Relaxed structures: R-3m LaCuO2(01-12) on P4/nmm BaZrN2(001)

3 cells of LaCuO2(01-12) on 4 of BaZrN2(001), with [01-1-1] along [110]; the film is strained by +2.4% and −2.8% in the plane and +0.7% along its normal. The learned potential PET-MAD placed the film on the substrate, for up to three pairs of terminations. DFT then relaxed up to 6 Å on each side of the interface, with the rest of the substrate held and the rest of the film rigid, and the same atoms of each slab alone.

The interface (24 Ba, 18 Cu, 18 La, 48 N, 36 O and 24 Zr atoms), relaxed in r2SCAN+rVV10:
168
Lattice="4.1627 4.1627 0 -8.3253 8.3253 0 0 0 56" pbc="T T F"
Ba 0.007 2.078 7.108
Ba -4.155 6.241 7.108
Ba 0.008 6.241 7.108
Ba -4.155 10.404 7.108
N -2.085 4.157 7.456
N 2.077 4.157 7.456
N -6.248 8.32 7.456
N -2.086 8.32 7.456
Zr -2.081 4.161 9.432
Zr 2.082 4.161 9.432
Zr -6.243 8.323 9.432
Zr -2.081 8.323 9.432
N 0.002 4.159 10.166
N -2.082 6.242 10.169
N 2.081 6.242 10.169
N -4.16 8.322 10.166
N 0.002 8.322 10.166
N -6.244 10.404 10.169
N -2.082 10.404 10.169
N -4.16 12.485 10.166
Zr 0 2.081 10.889
Zr -4.163 6.244 10.889
Zr 0 6.244 10.889
Zr -4.163 10.406 10.889
N 0 2.081 12.879
N -4.163 6.244 12.879
N 0 6.244 12.879
N -4.163 10.407 12.879
Ba -2.081 4.163 13.062
Ba 2.081 4.163 13.062
Ba -6.244 8.325 13.062
Ba -2.081 8.325 13.062
Ba 0 2.081 15.606
Ba -4.163 6.244 15.606
Ba 0 6.244 15.606
Ba -4.163 10.407 15.606
N -2.081 4.163 15.789
N 2.081 4.163 15.789
N -6.244 8.325 15.789
N -2.081 8.325 15.789
Zr -2.081 4.163 17.781
Zr 2.081 4.163 17.781
Zr -6.244 8.325 17.781
Zr -2.081 8.325 17.781
N 0 0 18.515
N -2.081 2.081 18.515
N 2.081 2.081 18.515
N -4.163 4.163 18.515
N 0 4.163 18.515
N -6.244 6.244 18.515
N -2.081 6.244 18.515
N -4.163 8.325 18.515
Zr 0 2.081 19.249
Zr -4.163 6.244 19.249
Zr 0 6.244 19.249
Zr -4.163 10.407 19.249
N 0 2.081 21.24
N -4.163 6.244 21.24
N 0 6.244 21.24
N -4.163 10.407 21.24
Ba -2.081 4.163 21.423
Ba 2.081 4.163 21.423
Ba -6.244 8.325 21.423
Ba -2.081 8.325 21.423
Ba 0 2.081 23.968
Ba -4.163 6.244 23.968
Ba 0 6.244 23.968
Ba -4.163 10.407 23.968
N -2.081 4.163 24.151
N 2.081 4.163 24.151
N -6.244 8.325 24.151
N -2.081 8.325 24.151
Zr -2.064 4.179 26.12
Zr 2.082 4.158 26.145
Zr -6.259 8.311 26.14
Zr -2.085 8.326 26.143
N -2.045 2.094 26.805
N -4.149 4.198 26.801
N 2.052 2.063 26.878
N 0.013 4.153 26.898
N 4.158 4.158 26.921
N -2.089 6.257 26.891
N -4.181 8.299 26.872
N -2.087 10.403 26.917
Zr -0.015 2.086 27.641
Zr -4.156 6.23 27.635
Zr 0.038 6.283 27.551
Zr -4.194 10.374 27.597
N 0.164 6.415 29.462
Ba -2.064 4.182 29.603
N -4.151 10.412 29.551
N -0.071 2.124 29.663
N -4.11 6.174 29.651
Ba -6.395 8.179 29.678
Ba 2.063 4.13 29.861
Ba -2.112 8.31 29.856
O -0.999 5.172 32.029
O 1.984 2.875 32.298
O -3.303 8.182 32.309
La -0.338 2.98 32.569
La -3.184 5.858 32.594
Cu 0.216 6.403 32.582
Cu 3.302 3.873 32.938
La -5.463 9.044 32.951
Cu -2.299 9.492 32.955
O -2.773 3.421 33.282
O 0.48 0.771 33.397
O -5.394 6.665 33.41
O -0.188 3.276 34.969
O -2.896 5.996 34.977
O -5.585 8.927 35.232
La -2.497 3.68 35.672
Cu 1.014 4.419 35.684
Cu -1.756 7.2 35.69
La 0.368 1.036 35.797
La -5.142 6.555 35.804
Cu -4.417 10.091 35.87
O 2.189 5.554 36.441
O -0.621 8.375 36.443
O -3.249 11.256 36.492
O 0.496 1.135 38.197
O -2.279 3.91 38.197
O -5.054 6.685 38.197
Cu 1.672 2.293 38.882
Cu -1.103 5.068 38.882
La 2.366 5.763 38.882
Cu -3.878 7.843 38.882
La -0.409 8.538 38.882
La -3.184 11.313 38.882
O 2.846 3.455 39.565
O 0.071 6.23 39.565
O -2.704 9.005 39.565
O 2.437 5.852 41.307
O -0.338 8.627 41.307
O -3.113 11.402 41.307
Cu -0.549 2.846 41.993
La 2.92 3.542 41.992
Cu -3.324 5.622 41.993
La 0.145 6.317 41.992
Cu -6.099 8.397 41.993
La -2.631 9.092 41.992
O 0.624 4.009 42.675
O -2.151 6.784 42.675
O -4.926 9.559 42.675
O 3.016 3.634 44.401
O 0.241 6.409 44.401
O -2.534 9.184 44.401
Cu 0.02 0.634 45.106
Cu -2.755 3.409 45.106
La 0.726 4.115 45.096
Cu -5.531 6.184 45.106
La -2.049 6.891 45.096
La -4.824 9.666 45.096
O 1.19 1.802 45.806
O -1.585 4.577 45.806
O -4.36 7.352 45.806
O 0.843 4.233 47.466
O -1.933 7.008 47.466
O -4.708 9.783 47.466
Cu 2.045 5.432 48.022
Cu -0.73 8.207 48.022
Cu -3.505 10.982 48.022
La 1.249 1.858 48.137
La -1.526 4.633 48.137
La -4.301 7.408 48.137
O -0.943 2.438 48.668
O -3.718 5.213 48.668
O -6.494 7.988 48.668

The strained slab of R-3m LaCuO2(01-12) alone (18 Cu, 18 La and 36 O atoms), relaxed in r2SCAN+rVV10:
72
Lattice="4.1627 4.1627 0 -8.3253 8.3253 0 0 0 30.24" pbc="T T F"
O 1.938 2.568 6.846
O -0.836 5.344 6.844
O -3.612 8.119 6.846
La -0.254 3.153 7.411
La -3.028 5.928 7.411
La -5.805 8.702 7.41
Cu 3.11 3.739 7.49
Cu 0.335 6.515 7.49
Cu -2.44 9.29 7.491
O 0.14 0.771 8.062
O -2.634 3.546 8.061
O -5.409 6.321 8.062
O -0.182 3.223 9.741
O -2.956 5.998 9.741
O -5.731 8.774 9.74
Cu 0.984 4.389 10.433
Cu -1.79 7.164 10.433
Cu -4.565 9.94 10.432
La 0.271 0.9 10.452
La -2.505 3.674 10.452
La -5.278 6.451 10.452
O 2.141 5.545 11.145
O -0.634 8.32 11.145
O -3.408 11.095 11.145
O 0.391 1.026 12.882
O -2.384 3.801 12.882
O -5.16 6.577 12.882
Cu 1.567 2.184 13.568
Cu -1.208 4.959 13.568
La 2.261 5.654 13.568
Cu -3.983 7.734 13.568
La -0.514 8.429 13.568
La -3.289 11.204 13.568
O 2.74 3.346 14.25
O -0.035 6.121 14.25
O -2.81 8.896 14.25
O 2.332 5.743 15.992
O -0.443 8.518 15.992
O -3.218 11.293 15.992
Cu -0.655 2.738 16.679
La 2.814 3.433 16.678
Cu -3.43 5.513 16.679
La 0.039 6.208 16.678
Cu -6.205 8.288 16.679
La -2.736 8.983 16.678
O 0.519 3.9 17.361
O -2.256 6.675 17.361
O -5.031 9.45 17.361
O 2.911 3.525 19.087
O 0.136 6.3 19.087
O -2.639 9.075 19.087
Cu -0.086 0.525 19.792
Cu -2.861 3.3 19.792
La 0.62 4.007 19.782
Cu -5.636 6.075 19.792
La -2.155 6.782 19.782
La -4.93 9.557 19.782
O 1.085 1.693 20.492
O -1.69 4.468 20.492
O -4.466 7.243 20.492
O 0.737 4.124 22.151
O -2.038 6.899 22.151
O -4.813 9.674 22.151
Cu 1.939 5.323 22.707
Cu -0.836 8.098 22.707
Cu -3.611 10.873 22.707
La 1.144 1.749 22.823
La -1.631 4.524 22.823
La -4.406 7.299 22.823
O -1.049 2.329 23.353
O -3.824 5.104 23.353
O -6.599 7.879 23.353
